Relaxed point defects in InGa3O6 (P-1)

Each is one defect in a periodic cell, named by the atoms that it adds and removes. Nearby atoms may have rearranged, and its site needn't be the most stable one. Unless it was free, the lattice is the bulk crystal's, which may come from another functional.

One interstitial P atom (Ga24In8O48P, charge +1), loosely relaxed in r2SCAN:
81
Lattice="-1.5567 7.6273 5.7472 7.8811 6.3026 0.0064 -7.8362 4.9696 -5.7348" pbc="T T T"
In -6.273 7.158 -4.676
O -1.648 11.474 -4.423
Ga -3.194 10.417 -4.257
O -6.299 5.1 -4.242
Ga -4.699 4.198 -4.035
Ga -0.064 10.561 -4.048
O -4.39 7.286 -3.713
O -7.958 7.503 -3.471
O -1.99 7.809 -3.223
P -3.443 8.602 -2.922
O -1.671 3.705 -2.283
O -6.312 10.004 -2.287
O -0.078 10.048 -2.285
O 3.343 10.042 -2.28
O -2.83 10.173 -2.098
Ga 1.635 7.042 -1.661
Ga -2.99 13.224 -1.718
Ga 0.094 13.439 -1.68
O 0.01 6.162 -1.554
Ga 4.696 7.096 -1.637
Ga -4.543 7.119 -1.503
Ga -1.564 7.055 -1.492
O -4.663 12.456 -1.522
O 1.718 12.553 -1.549
O 3.176 6.045 -1.364
O -3.06 5.998 -1.261
O -1.407 12.399 -1.263
In 0.013 4.072 -1.088
In 1.63 10.433 -1.147
Ga -3.101 4.055 -1.041
Ga -7.786 10.352 -1.042
In -4.673 10.416 -0.964
Ga -1.409 10.454 -0.904
O 1.526 8.362 -0.365
O 4.808 8.434 -0.356
O -3.124 14.557 -0.35
O 0.117 14.759 -0.366
O -0.083 1.995 -0.347
O -1.459 8.439 -0.282
O -4.785 8.372 -0.119
O 4.655 4.102 0.084
O 3.252 10.601 0.315
O -1.606 4.15 0.397
O 1.672 4.243 0.358
O -6.357 10.501 0.414
O 0.02 10.528 0.415
O -2.989 10.587 0.45
O -1.539 16.861 0.371
Ga -4.769 14.558 0.584
Ga 0.02 8.491 1.047
Ga 6.294 8.488 1.055
In 3.186 8.579 1.118
In -1.511 14.866 1.098
Ga 1.603 14.859 1.138
O 0.003 6.518 1.318
In -3.099 8.57 1.273
O -4.686 12.763 1.258
O 1.57 12.892 1.342
O 3.143 6.499 1.446
O -3.084 6.457 1.529
Ga 3.147 11.931 1.606
O -1.55 12.833 1.557
Ga -1.51 5.488 1.682
Ga 1.566 5.569 1.679
Ga -3.128 11.89 1.741
Ga 0.053 11.881 1.692
O 1.449 8.853 2.231
O 4.898 8.898 2.321
O 0.134 15.23 2.339
O -1.354 8.899 2.367
O -4.855 8.956 2.376
O 3.034 11.258 3.291
O 0.13 11.383 3.442
O 6.501 11.31 3.455
Ga 1.523 8.298 3.94
Ga -1.517 8.311 4.09
O 4.728 13.783 4.209
O 0.023 7.309 4.397
In 4.74 11.689 4.482
Ga 1.625 11.702 4.553
O 1.557 9.676 5.168

One interstitial P atom (Ga24In8O48P, charge +3), loosely relaxed in r2SCAN:
81
Lattice="-1.5567 7.6273 5.7472 7.8811 6.3026 0.0064 -7.8362 4.9696 -5.7348" pbc="T T T"
Ga -3.127 6.969 -4.614
In -6.226 7.101 -4.603
O -1.466 11.622 -4.373
O -6.236 5.048 -4.178
Ga 0.003 10.533 -4.042
Ga -3.026 10.808 -3.863
O -4.539 7.573 -3.479
O -7.888 7.655 -3.463
O -1.751 7.544 -3.435
O -1.726 3.635 -2.309
O -0.099 9.935 -2.311
O 3.315 9.89 -2.225
O -2.943 10.015 -2.248
O -6.373 10.051 -2.234
Ga -4.654 7.014 -1.706
Ga 4.79 7.292 -1.657
Ga 0.019 13.428 -1.695
Ga -1.613 7.116 -1.649
Ga 1.516 7.186 -1.597
Ga -3.03 13.321 -1.574
O -0.01 6.178 -1.461
O 1.598 12.48 -1.522
O -3.11 6.035 -1.367
O -4.586 12.329 -1.429
O -1.462 12.354 -1.302
In -0.032 4.095 -1.177
O 3.169 6.228 -1.114
In 1.587 10.406 -1.145
Ga -3.119 4.105 -1.047
Ga -7.858 10.294 -0.994
In -4.652 10.26 -1.035
Ga -1.497 10.366 -1.033
P 3.207 4.749 -0.511
O 0.042 2.088 -0.351
O -1.469 8.438 -0.352
O -6.185 14.501 -0.389
O -4.742 8.252 -0.309
O 4.841 8.502 -0.285
O -3.305 14.695 -0.305
O 0.066 14.708 -0.327
O 1.528 8.385 -0.183
O 3.245 10.638 0.288
O -1.559 4.215 0.388
O 1.877 4.56 0.372
O 4.507 4.62 0.378
O -6.335 10.409 0.417
O -3.007 10.547 0.384
O -0.019 10.49 0.368
O -1.543 16.868 0.359
Ga -0.009 8.583 1.105
Ga 6.354 8.604 1.103
Ga 1.574 14.811 1.089
In -3.081 8.546 1.167
In 3.202 8.717 1.247
In -1.566 14.892 1.187
O 0.013 6.632 1.409
O -4.753 12.729 1.377
O 1.562 12.88 1.387
O -3.03 6.49 1.499
Ga -0.041 11.935 1.51
Ga 3.206 12.028 1.502
O -1.63 12.822 1.476
O 3.165 6.632 1.607
Ga -1.473 5.524 1.714
Ga -3.166 11.834 1.705
Ga 1.561 5.773 1.843
Ga -6.251 11.678 1.761
O -4.849 8.832 2.306
O 4.939 8.833 2.395
O -1.392 8.89 2.374
O 0.163 15.19 2.39
O 1.471 9.011 2.576
O 3.27 11.115 3.114
O -0.052 11.291 3.231
O 6.456 11.301 3.474
Ga 1.598 10.653 3.735
Ga -1.516 8.342 4.11
Ga 1.579 8.011 4.22
O 4.71 13.819 4.269
O -0.044 7.259 4.481
In 4.713 11.724 4.556

One interstitial P atom (Ga24In8O48P, charge +5), loosely relaxed in r2SCAN:
81
Lattice="-1.5567 7.6273 5.7472 7.8811 6.3026 0.0064 -7.8362 4.9696 -5.7348" pbc="T T T"
O -3.033 9.251 -4.921
In -6.216 7.173 -4.61
O -1.514 11.689 -4.298
O -6.212 5.102 -4.165
Ga -0.028 10.603 -4.043
Ga -4.745 3.984 -3.936
P -3.054 8.691 -3.476
O -7.858 7.67 -3.426
O -1.833 7.738 -3.312
O -4.335 7.817 -3.294
O -3.011 9.759 -2.393
O -1.723 3.544 -2.255
O -0.125 9.969 -2.313
O -6.349 10.166 -2.327
O 3.335 9.85 -2.167
Ga -2.93 13.252 -1.824
Ga 0.063 13.4 -1.68
O 0.052 6.122 -1.591
Ga 1.677 7.033 -1.605
O 1.64 12.431 -1.577
Ga -4.638 6.945 -1.541
Ga -1.507 7.016 -1.518
O -1.443 12.296 -1.388
O -3.058 6.029 -1.322
O -4.7 12.619 -1.334
O 3.326 6.089 -1.175
In -0.009 4.05 -1.113
In 1.576 10.349 -1.1
In -4.724 10.404 -1.087
Ga -3.117 4.102 -0.992
Ga -7.811 10.368 -1.043
Ga -1.437 10.385 -0.99
O -4.754 8.334 -0.36
O -1.476 8.43 -0.354
O -3.083 14.551 -0.375
O 0.1 14.706 -0.358
O -0.036 2.041 -0.311
O 1.51 8.324 -0.294
O 4.769 8.263 -0.253
O -3.029 10.578 0.231
Ga -4.685 13.864 0.21
O 1.775 4.264 0.334
O -1.629 4.191 0.372
O -6.372 10.45 0.37
O -0.044 10.477 0.41
O 3.248 10.638 0.366
O -1.542 16.852 0.411
Ga 4.757 6.265 0.555
Ga 1.57 14.787 1.009
In -3.104 8.477 1.081
Ga -0.035 8.503 1.087
Ga 6.398 8.64 1.124
In 3.121 8.667 1.197
In -1.494 14.836 1.179
O 0.007 6.532 1.285
O 1.589 12.858 1.37
O -4.726 12.654 1.536
O -1.606 12.757 1.511
Ga 1.626 5.648 1.626
O 3.243 6.573 1.595
Ga 0.028 11.865 1.648
Ga -1.493 5.508 1.714
O -3.108 6.435 1.657
Ga 3.136 11.9 1.745
Ga -3.104 11.7 1.751
O -4.836 8.995 2.144
O 1.378 8.938 2.294
O 4.898 9.053 2.301
O -1.491 8.837 2.377
O 0.211 15.157 2.371
O 0.103 11.367 3.409
O 3.013 11.331 3.539
O 6.497 11.307 3.477
Ga 3.108 14.958 3.881
Ga 1.346 8.326 3.962
Ga -1.665 8.33 4.14
O -0.103 7.347 4.466
O 4.524 13.795 4.488
Ga 1.49 11.707 4.57
In 4.792 11.651 4.566
O 1.601 9.69 5.326

One interstitial P atom (Ga24In8O48P, charge -2, atomic moments summing to 0.7 μB), loosely relaxed in r2SCAN:
81
Lattice="-1.5567 7.6273 5.7472 7.8811 6.3026 0.0064 -7.8362 4.9696 -5.7348" pbc="T T T"
Ga -3.011 7.468 -4.866
In -6.193 7.16 -4.59
O -1.519 11.487 -4.339
O -6.225 5.059 -4.192
Ga 0.01 10.445 -4.052
Ga -4.67 4.05 -3.971
Ga -3.003 10.413 -3.968
O -1.345 8.283 -3.605
O -7.965 7.538 -3.494
O -4.834 8.048 -3.253
P -3.114 6.109 -3.134
O -1.722 3.658 -2.246
O 3.305 9.828 -2.19
O -2.987 10.108 -2.172
O -0.037 10.104 -2.243
O -6.328 10.158 -2.206
Ga -1.505 7.305 -1.986
Ga 1.629 7.015 -1.668
Ga 4.719 7.143 -1.695
O -4.681 12.532 -1.739
Ga -3.037 13.331 -1.69
Ga -0.015 13.369 -1.722
O -0.023 6.205 -1.601
Ga -4.736 7.08 -1.614
O 1.547 12.445 -1.524
O 3.208 6.079 -1.365
O -1.522 12.356 -1.292
In -0.015 4.138 -1.102
Ga -7.789 10.399 -1.01
Ga -1.48 10.375 -1.002
In 1.628 10.383 -1.04
Ga -3.193 4.081 -0.921
In -4.671 10.531 -0.904
O -3.648 5.974 -0.527
O -1.426 8.34 -0.432
O -3.131 14.697 -0.424
O 0.099 14.653 -0.394
O -0.016 2.044 -0.349
O 1.523 8.271 -0.312
O -4.784 8.424 -0.301
O 4.825 8.402 -0.326
O -1.426 16.931 0.221
O 1.646 4.285 0.308
O 4.677 4.278 0.277
O -1.622 4.165 0.385
O -2.802 10.388 0.413
O -0.003 10.457 0.422
O 3.154 10.346 0.497
O -6.506 10.353 0.458
O -4.669 12.016 0.829
In -3.07 8.335 1.045
Ga 0.027 8.447 1.029
Ga 6.325 8.456 1.025
In -1.48 14.833 1.046
Ga 1.614 14.788 1.056
In 3.18 8.4 1.243
O 0.074 6.473 1.327
O 1.625 12.827 1.297
O 3.241 6.344 1.472
Ga 3.241 11.886 1.515
O -1.541 12.733 1.518
Ga -1.419 5.444 1.704
Ga 1.633 5.489 1.739
Ga -3.081 11.694 1.713
Ga 0.087 11.83 1.675
O -2.998 6.385 1.91
O -4.773 8.823 2.26
O -1.402 8.794 2.293
O 1.409 8.86 2.283
O 4.944 8.904 2.306
O 0.186 15.12 2.32
O 3.01 11.359 3.348
O 6.568 11.244 3.463
O 0.141 11.386 3.452
Ga -1.499 8.366 4.069
Ga 1.548 8.462 4.055
O 4.748 13.863 4.348
O 0.059 7.427 4.441
In 4.773 11.774 4.415
Ga 1.617 11.769 4.624
O 1.675 9.803 5.351

One interstitial P atom (Ga24In8O48P, atomic moments summing to 0.7 μB), loosely relaxed in r2SCAN:
81
Lattice="-1.5567 7.6273 5.7472 7.8811 6.3026 0.0064 -7.8362 4.9696 -5.7348" pbc="T T T"
O -3.147 9.128 -5.421
In -6.296 6.913 -4.973
O -1.518 11.505 -4.415
Ga -3.039 10.468 -4.092
O -6.234 5.032 -3.973
Ga -0.005 10.51 -4.012
O -7.862 7.465 -3.521
O -1.713 7.471 -3.544
P -4.601 7.721 -3.265
O -5.345 9.067 -2.956
O -1.661 3.683 -2.346
O -0.123 9.868 -2.303
O -2.921 10.034 -2.297
O 3.367 9.978 -2.221
O -6.504 11.009 -2.216
O -0.008 6.171 -1.666
Ga 1.64 6.974 -1.698
Ga -1.604 7.103 -1.744
Ga 4.66 7.08 -1.658
Ga -2.954 13.247 -1.696
Ga 0.098 13.394 -1.721
O 3.177 5.999 -1.37
O -1.395 12.31 -1.374
O -4.539 12.443 -1.376
O 1.563 12.36 -1.257
O -2.984 5.94 -1.197
Ga -4.628 6.773 -1.242
In -4.7 10.337 -1.163
In 0.004 4.142 -1.119
In 1.586 10.273 -1.143
Ga -3.063 4 -1.027
Ga -1.505 10.352 -1.028
Ga -7.851 10.517 -0.95
O 0.167 14.79 -0.458
O -0.193 2.075 -0.423
O 1.554 8.265 -0.36
O -1.519 8.387 -0.393
O 4.798 8.407 -0.356
O -3.052 14.618 -0.419
O -4.763 8.316 -0.208
O 1.668 4.214 0.26
O -1.617 4.136 0.41
O -0.03 10.389 0.396
O -6.301 10.471 0.406
O -3.035 10.561 0.351
O 3.225 10.567 0.368
O -1.469 16.859 0.378
Ga -4.592 14.718 0.759
Ga 0.031 8.413 1.006
In 3.192 8.525 1.15
Ga 6.324 8.515 1.07
In -1.472 14.805 1.119
Ga 1.616 14.826 1.094
O 0.025 6.434 1.153
In -3.107 8.545 1.186
O 3.228 6.436 1.448
O -1.503 12.722 1.417
O -4.723 12.851 1.388
O 1.574 12.864 1.407
O -3.133 6.439 1.527
Ga -1.522 5.528 1.649
Ga 1.619 5.519 1.675
Ga 0.069 11.767 1.65
Ga -3.134 11.895 1.664
Ga 3.127 11.873 1.694
Ga -6.184 11.736 1.754
O -1.367 8.744 2.304
O 1.442 8.75 2.269
O -4.838 8.921 2.333
O 4.92 8.89 2.321
O 0.196 15.229 2.317
O 0.134 11.323 3.419
O 3.048 11.285 3.41
O -1.366 5.175 3.45
Ga 1.555 8.054 3.967
Ga -1.605 8.356 4.056
O 4.682 13.776 4.227
Ga 1.598 11.639 4.628
In 4.752 11.705 4.563
O -0.108 7.605 4.817
O 1.728 9.636 5.201

One interstitial P atom (Ga24In8O48P, charge +2, atomic moments summing to 0.7 μB), loosely relaxed in r2SCAN:
81
Lattice="-1.5567 7.6273 5.7472 7.8811 6.3026 0.0064 -7.8362 4.9696 -5.7348" pbc="T T T"
In -6.281 7.175 -4.679
O -1.534 11.567 -4.449
Ga -3.087 10.609 -4.29
O -6.253 5.117 -4.235
Ga -0.001 10.579 -4.055
Ga -4.684 4.167 -4.024
O -4.411 7.28 -3.626
O -7.94 7.562 -3.465
O -2.007 7.766 -3.272
P -3.434 8.469 -2.816
O -2.855 10.083 -2.381
O -1.673 3.678 -2.327
O -6.335 10.006 -2.311
O -0.093 10.017 -2.309
O 3.333 10.031 -2.261
Ga 1.643 7.031 -1.652
Ga 4.71 7.126 -1.67
Ga -3.017 13.266 -1.705
Ga 0.058 13.436 -1.686
O 0.011 6.149 -1.582
Ga -1.564 7.018 -1.48
O -4.672 12.459 -1.52
O 1.658 12.502 -1.525
Ga -4.592 6.999 -1.412
O -3.06 5.957 -1.253
O 3.203 6.072 -1.326
O -1.45 12.36 -1.335
In 0.016 4.063 -1.124
In 1.612 10.392 -1.125
Ga -3.095 4.026 -1.044
Ga -7.803 10.361 -1.048
In -4.723 10.417 -1.016
Ga -1.426 10.434 -0.978
O -0.059 2.019 -0.367
O 4.809 8.442 -0.355
O 0.104 14.749 -0.366
O 1.517 8.341 -0.346
O -1.482 8.45 -0.334
O -3.137 14.578 -0.324
O -4.812 8.364 -0.161
O 4.672 4.165 0.281
O 1.691 4.257 0.347
O -3.001 10.576 0.299
O 3.235 10.605 0.348
O -1.591 4.164 0.384
O -6.366 10.486 0.403
O -0.015 10.509 0.398
O -1.519 16.86 0.389
Ga -4.743 14.531 0.646
Ga 0.011 8.512 1.054
In 3.178 8.583 1.125
Ga 6.32 8.558 1.055
Ga 1.589 14.846 1.127
In -1.506 14.855 1.128
In -3.11 8.549 1.225
O -0.011 6.531 1.305
O -4.674 12.735 1.262
O 1.581 12.883 1.354
O -3.101 6.451 1.523
O 3.157 6.496 1.493
O -1.544 12.798 1.509
Ga -1.522 5.495 1.695
Ga 1.553 5.584 1.663
Ga -3.107 11.838 1.685
Ga 0.067 11.859 1.688
Ga 3.141 11.911 1.675
O 1.445 8.876 2.247
O -1.383 8.909 2.341
O 4.895 8.904 2.319
O -4.846 8.969 2.336
O 0.144 15.223 2.348
O 3.04 11.306 3.397
O 6.475 11.326 3.471
O 0.163 11.396 3.451
Ga 1.527 8.339 3.967
Ga -1.519 8.323 4.074
O 4.727 13.795 4.219
O 0.03 7.333 4.4
Ga 1.618 11.74 4.63
In 4.738 11.716 4.564
O 1.609 9.714 5.226

One interstitial P atom (Ga24In8O48P, charge +4, atomic moments summing to 0.7 μB), loosely relaxed in r2SCAN:
81
Lattice="-1.5567 7.6273 5.7472 7.8811 6.3026 0.0064 -7.8362 4.9696 -5.7348" pbc="T T T"
O -3.033 9.25 -4.916
In -6.215 7.174 -4.605
O -1.518 11.688 -4.297
O -6.215 5.1 -4.16
Ga -0.03 10.601 -4.045
Ga -4.746 3.983 -3.936
P -3.054 8.692 -3.472
O -7.862 7.67 -3.424
O -1.835 7.738 -3.308
O -4.337 7.824 -3.286
O -3.007 9.764 -2.392
O -1.722 3.537 -2.253
O -0.127 9.961 -2.315
O -6.352 10.159 -2.329
O 3.337 9.839 -2.167
Ga -2.931 13.251 -1.82
Ga 0.061 13.399 -1.679
O 0.054 6.12 -1.59
Ga 1.68 7.03 -1.605
O 1.638 12.427 -1.574
Ga -4.639 6.944 -1.539
Ga -1.507 7.013 -1.516
O -1.441 12.292 -1.389
O -3.059 6.024 -1.325
O -4.703 12.622 -1.33
O 3.33 6.088 -1.177
In -0.005 4.048 -1.112
In 1.576 10.344 -1.105
In -4.724 10.409 -1.091
Ga -3.116 4.099 -0.992
Ga -7.813 10.369 -1.043
Ga -1.438 10.384 -0.991
O -4.755 8.335 -0.36
O -1.474 8.429 -0.354
O -3.077 14.551 -0.374
O 0.101 14.707 -0.358
O -0.037 2.039 -0.307
O 1.512 8.322 -0.291
O 4.769 8.266 -0.247
O -3.026 10.577 0.23
Ga -4.685 13.872 0.219
O 1.771 4.269 0.332
O -1.627 4.193 0.372
O -6.373 10.451 0.368
O -0.042 10.476 0.407
O 3.247 10.64 0.36
O -1.54 16.856 0.405
Ga 4.754 6.26 0.549
Ga 1.569 14.79 1.007
In -3.102 8.481 1.082
Ga -0.034 8.506 1.086
Ga 6.397 8.639 1.125
In 3.122 8.671 1.204
In -1.495 14.837 1.18
O 0.006 6.538 1.286
O 1.589 12.862 1.366
O -4.725 12.651 1.542
O -1.604 12.755 1.512
Ga 1.624 5.649 1.626
O -3.108 6.437 1.65
O 3.243 6.574 1.597
Ga 0.03 11.864 1.646
Ga -1.492 5.51 1.712
Ga 3.136 11.9 1.741
Ga -3.103 11.698 1.752
O -4.837 8.996 2.142
O 1.376 8.942 2.294
O 4.9 9.056 2.303
O -1.488 8.84 2.377
O 0.213 15.159 2.371
O 0.105 11.365 3.407
O 3.012 11.325 3.528
O 6.5 11.307 3.473
Ga 3.107 14.965 3.881
Ga 1.346 8.33 3.965
Ga -1.667 8.329 4.14
O -0.104 7.346 4.464
O 4.521 13.797 4.484
In 4.791 11.648 4.561
Ga 1.493 11.702 4.57
O 1.598 9.698 5.324
